Relaxed structures: F-43m CdS(110) on P63/m Ba4Ta2O9(10-10)

4 cells of CdS(110) on 1 of Ba4Ta2O9(10-10), with [001] along [1-210]; the film is strained by +3.5% and −1.0% in the plane and −1.8% along its normal. The learned potential PET-MAD placed the film on the substrate, for up to three pairs of terminations. DFT then relaxed up to 6 Å on each side of the interface, with the rest of the substrate held and the rest of the film rigid, and the same atoms of each slab alone.

The interface (32 Ba, 44 Cd, 72 O, 44 S and 16 Ta atoms), relaxed in r2SCAN+rVV10:
208
Lattice="6.0694 0 0 0 16.4172 0 0 0 60.48" pbc="T T F"
O 5.56 9.933 7.735
Ba 3.077 10.426 7.739
Ba 3.089 14.191 7.738
O 5.569 14.692 7.741
O 1.23 12.307 8.364
O 4.557 12.311 8.805
Ta 0.007 10.805 9.283
Ta 0.015 13.809 9.285
O 1.645 9.925 9.741
O 1.654 14.685 9.745
O 4.831 10.023 10.495
O 4.841 14.597 10.498
O 0.296 12.307 10.856
Ba 3.052 8.214 11.144
Ba 3.039 12.316 11.124
Ba 3.061 16.407 11.136
Ba 3.114 4.103 11.486
O 5.847 4.1 11.473
O 1.495 1.842 11.845
O 1.492 6.356 11.843
O 4.533 1.688 12.343
O 4.531 6.513 12.344
Ta 0.064 2.595 12.807
Ta 0.062 5.605 12.809
Ba 6.059 10.38 12.819
Ba 6.061 14.256 12.822
O 2.642 9.966 12.95
O 2.644 14.663 12.95
O 1.482 4.101 13.495
O 4.198 12.313 13.593
O 4.834 4.1 13.844
O 1.576 12.313 14.097
O 0.415 1.774 14.494
O 0.415 6.435 14.494
Ba 3.035 2.171 14.604
Ba 3.035 6.038 14.604
Ta 3.035 10.827 14.604
Ta 3.035 13.799 14.604
O 4.665 9.983 15.066
O 4.665 14.643 15.066
O 1.82 9.983 15.785
O 1.82 14.643 15.785
O 3.325 12.313 16.122
Ba 0 0 16.356
Ba 0 4.104 16.356
Ba 0 8.209 16.356
Ba 0 12.313 16.356
O 2.745 4.104 16.591
O 4.249 1.774 16.927
O 4.249 6.435 16.927
O 1.405 1.774 17.647
O 1.405 6.435 17.647
Ta 3.035 2.618 18.108
Ta 3.035 5.59 18.108
Ba 3.035 10.379 18.108
Ba 3.035 14.246 18.108
O 5.654 9.983 18.218
O 5.654 14.643 18.218
O 4.494 4.104 18.616
O 1.169 12.313 18.851
O 1.866 4.104 19.118
O 4.61 12.313 19.353
O 3.45 1.774 19.751
O 3.45 6.435 19.751
Ba 0 2.171 19.861
Ba 0 6.038 19.861
Ta 0 10.827 19.861
Ta 0 13.799 19.861
O 1.63 9.983 20.322
O 1.63 14.643 20.322
O 4.855 9.983 21.042
O 4.855 14.643 21.042
O 0.29 12.313 21.378
Ba 3.035 0 21.613
Ba 3.035 4.104 21.613
Ba 3.035 8.209 21.613
Ba 3.035 12.313 21.613
O 5.779 4.104 21.847
O 1.214 1.774 22.184
O 1.214 6.435 22.184
O 4.439 1.774 22.903
O 4.439 6.435 22.903
Ta 0 2.618 23.365
Ta 0 5.59 23.365
Ba 0 10.379 23.365
Ba 0 14.246 23.365
O 2.619 9.983 23.474
O 2.619 14.643 23.474
O 1.449 4.104 23.907
O 4.257 12.313 24.111
O 4.893 4.104 24.375
O 1.559 12.313 24.481
O 0.388 1.756 25.02
O 0.388 6.452 25.02
Ba 3.049 2.145 25.127
Ba 3.049 6.064 25.127
Ta 2.98 10.814 25.154
Ta 2.98 13.812 25.154
O 4.583 9.901 25.608
O 4.583 14.725 25.608
O 1.561 10.075 26.146
O 1.561 14.551 26.146
O 3.298 12.313 26.489
Ba 6 12.313 26.511
Ba 0.007 4.105 26.811
Ba 6.062 8.241 26.834
Ba 6.062 16.385 26.833
O 2.834 4.104 27.058
O 4.337 1.811 27.553
O 4.336 6.399 27.552
O 1.444 1.733 28.083
O 1.443 6.475 28.084
Ta 3.011 2.634 28.622
Ta 3.01 5.575 28.622
O 4.479 4.105 29.156
O 1.761 4.104 29.398
Ba 5.992 2.181 30.157
Ba 5.992 6.027 30.157
O 3.384 1.82 30.317
O 3.383 6.39 30.317
S 1.077 12.313 32.129
S 1.101 0.006 32.236
S 1.1 8.202 32.237
Cd 2.685 2.039 32.351
S 1.166 4.104 32.443
Cd 2.684 6.17 32.351
Cd 2.292 10.278 32.787
Cd 2.292 14.348 32.787
Cd 5.711 12.312 34.22
Cd 5.748 0.043 34.297
S 4.231 2.063 34.34
S 4.231 6.144 34.34
Cd 5.748 8.165 34.297
S 4.225 10.247 34.35
S 4.225 14.378 34.349
Cd 5.763 4.104 34.433
S 1.154 12.312 36.322
Cd 2.698 2.027 36.369
S 1.234 4.103 36.442
Cd 2.698 6.179 36.369
S 1.185 8.226 36.367
Cd 2.691 10.279 36.405
Cd 2.691 14.345 36.405
S 1.184 16.398 36.367
S 4.233 2.051 38.405
Cd 5.737 4.102 38.407
S 4.233 6.155 38.405
Cd 5.737 8.207 38.407
S 4.233 10.259 38.405
Cd 5.737 12.311 38.407
S 4.233 14.364 38.405
Cd 5.737 16.415 38.407
S 1.198 -0.001 40.441
Cd 2.703 2.05 40.442
S 1.198 4.103 40.441
Cd 2.703 6.154 40.442
S 1.198 8.207 40.441
Cd 2.703 10.259 40.442
S 1.198 12.312 40.441
Cd 2.703 14.363 40.442
S 4.233 2.051 42.476
Cd 5.737 4.102 42.478
S 4.233 6.155 42.476
Cd 5.737 8.207 42.478
S 4.233 10.259 42.476
Cd 5.737 12.311 42.478
S 4.233 14.364 42.476
Cd 5.737 16.415 42.478
S 1.198 -0.001 44.512
Cd 2.703 2.05 44.513
S 1.198 4.103 44.512
Cd 2.703 6.154 44.513
S 1.198 8.207 44.512
Cd 2.703 10.259 44.513
S 1.198 12.312 44.512
Cd 2.703 14.363 44.513
S 4.233 2.051 46.548
Cd 5.737 4.102 46.549
S 4.233 6.155 46.548
Cd 5.737 8.207 46.549
S 4.233 10.259 46.548
Cd 5.737 12.311 46.549
S 4.233 14.364 46.548
Cd 5.737 16.415 46.549
Cd 2.659 2.065 48.517
Cd 2.659 6.169 48.517
Cd 2.659 10.273 48.517
Cd 2.659 14.378 48.517
S 1.155 0.014 48.611
S 1.155 4.118 48.611
S 1.155 8.222 48.611
S 1.155 12.326 48.611
S 4.209 2.08 50.554
S 4.209 6.184 50.554
S 4.209 10.288 50.554
S 4.209 14.393 50.554
Cd 5.705 0.027 50.724
Cd 5.705 4.131 50.724
Cd 5.705 8.236 50.724
Cd 5.705 12.34 50.724
Cd 2.265 2.084 52.106
Cd 2.265 6.188 52.106
Cd 2.265 10.293 52.106
Cd 2.265 14.397 52.106
S 1.086 0.031 52.764
S 1.086 4.135 52.764
S 1.086 8.239 52.764
S 1.086 12.344 52.764

The strained slab of F-43m CdS(110) alone (44 Cd and 44 S atoms), relaxed in r2SCAN+rVV10:
88
Lattice="6.0694 0 0 0 16.4172 0 0 0 33.6" pbc="T T F"
S 1.127 0.004 6.513
S 1.127 4.109 6.513
S 1.126 8.213 6.511
S 1.126 12.317 6.511
Cd 2.308 2.057 7.165
Cd 2.309 6.162 7.164
Cd 2.309 10.266 7.164
Cd 2.308 14.37 7.164
Cd 5.748 0.002 8.556
Cd 5.748 4.106 8.556
Cd 5.748 8.21 8.556
Cd 5.748 12.315 8.556
S 4.248 2.053 8.722
S 4.248 6.158 8.722
S 4.249 10.262 8.721
S 4.249 14.366 8.722
S 1.196 4.097 10.669
S 1.196 8.202 10.669
S 1.196 12.306 10.669
S 1.196 16.41 10.669
Cd 2.699 2.044 10.759
Cd 2.699 6.149 10.759
Cd 2.7 10.253 10.759
Cd 2.7 14.357 10.759
S 4.273 2.037 12.73
Cd 5.777 4.088 12.731
S 4.273 6.141 12.73
Cd 5.777 8.193 12.731
S 4.273 10.246 12.73
Cd 5.777 12.297 12.731
S 4.273 14.35 12.73
Cd 5.777 16.401 12.731
Cd 2.743 2.036 14.767
S 1.238 4.089 14.766
Cd 2.743 6.141 14.767
S 1.238 8.194 14.766
Cd 2.743 10.245 14.767
S 1.238 12.298 14.766
Cd 2.743 14.349 14.767
S 1.238 16.402 14.766
S 4.273 2.037 16.801
Cd 5.777 4.088 16.802
S 4.273 6.141 16.801
Cd 5.777 8.193 16.802
S 4.273 10.246 16.801
Cd 5.777 12.297 16.802
S 4.273 14.35 16.801
Cd 5.777 16.401 16.802
Cd 2.743 2.036 18.838
S 1.238 4.089 18.837
Cd 2.743 6.141 18.838
S 1.238 8.194 18.837
Cd 2.743 10.245 18.838
S 1.238 12.298 18.837
Cd 2.743 14.349 18.838
S 1.238 16.402 18.837
S 4.273 2.037 20.872
Cd 5.777 4.088 20.873
S 4.273 6.141 20.872
Cd 5.777 8.193 20.873
S 4.273 10.246 20.872
Cd 5.777 12.297 20.873
S 4.273 14.35 20.872
Cd 5.777 16.401 20.873
Cd 2.699 2.051 22.842
Cd 2.699 6.155 22.842
Cd 2.699 10.26 22.842
Cd 2.699 14.364 22.842
S 1.196 0 22.936
S 1.196 4.104 22.936
S 1.196 8.209 22.936
S 1.196 12.313 22.936
S 4.249 2.066 24.879
S 4.249 6.17 24.879
S 4.249 10.274 24.879
S 4.249 14.379 24.879
Cd 5.745 0.013 25.049
Cd 5.745 4.118 25.049
Cd 5.745 8.222 25.049
Cd 5.745 12.326 25.049
Cd 2.306 2.07 26.431
Cd 2.306 6.175 26.431
Cd 2.306 10.279 26.431
Cd 2.306 14.383 26.431
S 1.126 0.017 27.089
S 1.126 4.121 27.089
S 1.126 8.226 27.089
S 1.126 12.33 27.089
